Relaxed point defects in Ag2CuAsS4 (I-42m)

Each is one defect in a periodic cell, named by the atoms that it adds and removes. Nearby atoms may have rearranged, and its site needn't be the most stable one. Unless it was free, the lattice is the bulk crystal's, which may come from another functional.

One S vacancy (Ag16As8Cu8S31), relaxed in HSE06:
63
Lattice="-10.7643 0 0 -10.7643 -10.7643 0 5.3821 5.3821 11.8067" pbc="T T T"
Cu -5.383 -5.383 0.039
As -2.743 -2.743 0.005
As -8.182 -8.182 0.104
S -12.039 -6.846 1.208
S -6.782 -6.782 1.19
S -6.846 -1.274 1.208
S -14.695 -9.327 1.273
S -3.997 -3.997 1.293
S -9.327 -3.93 1.273
S -1.484 -1.484 1.291
Ag -16.204 -7.978 2.909
Ag -13.364 -5.449 2.884
Ag -7.978 -5.44 2.909
Ag -10.824 -2.778 2.945
Ag -5.449 -2.6 2.884
Ag -2.778 -0.059 2.945
Ag -11.164 -7.837 3.232
Ag -7.837 -0.4 3.232
S -14.861 -6.644 4.616
S -9.472 -6.63 4.622
S -6.644 -4.097 4.616
S -6.63 1.292 4.622
S -12.062 -4.136 4.672
S -9.578 -1.356 4.679
S -4.136 -1.298 4.672
S -1.356 1.186 4.679
Cu -13.486 -8.063 5.904
Cu -8.072 -8.072 5.868
As -10.748 -5.38 5.92
As -5.367 -5.367 5.879
Cu -8.063 -2.722 5.904
Cu -2.69 -2.69 5.941
As -5.38 0.017 5.92
As -0.003 -0.003 5.936
S -12.037 -6.659 7.149
S -6.653 -6.653 7.118
S -6.659 -1.273 7.149
S -9.465 -4.137 7.187
S -4.117 -4.117 7.174
S -1.267 -1.267 7.198
S -4.137 1.299 7.187
S 1.285 1.285 7.159
Ag -13.325 -5.254 8.845
Ag -5.254 -2.561 8.845
Ag -8.048 -0.004 8.843
Ag -0.004 2.717 8.843
Ag -8.018 -5.429 8.887
Ag -10.72 -2.642 8.86
Ag -2.642 0.045 8.86
Ag -5.429 2.746 8.887
S -12.134 -3.866 10.523
S -6.712 -3.946 10.505
S -3.866 -1.37 10.523
S -3.946 4.052 10.505
S -9.263 -1.418 10.576
S -6.805 1.404 10.568
S -1.418 1.501 10.576
S 1.404 3.959 10.568
Cu 5.007 5.007 11.465
Cu -10.743 -5.263 11.737
Cu -5.263 0.021 11.737
As -8.02 -2.728 11.805
As -2.728 2.745 11.805
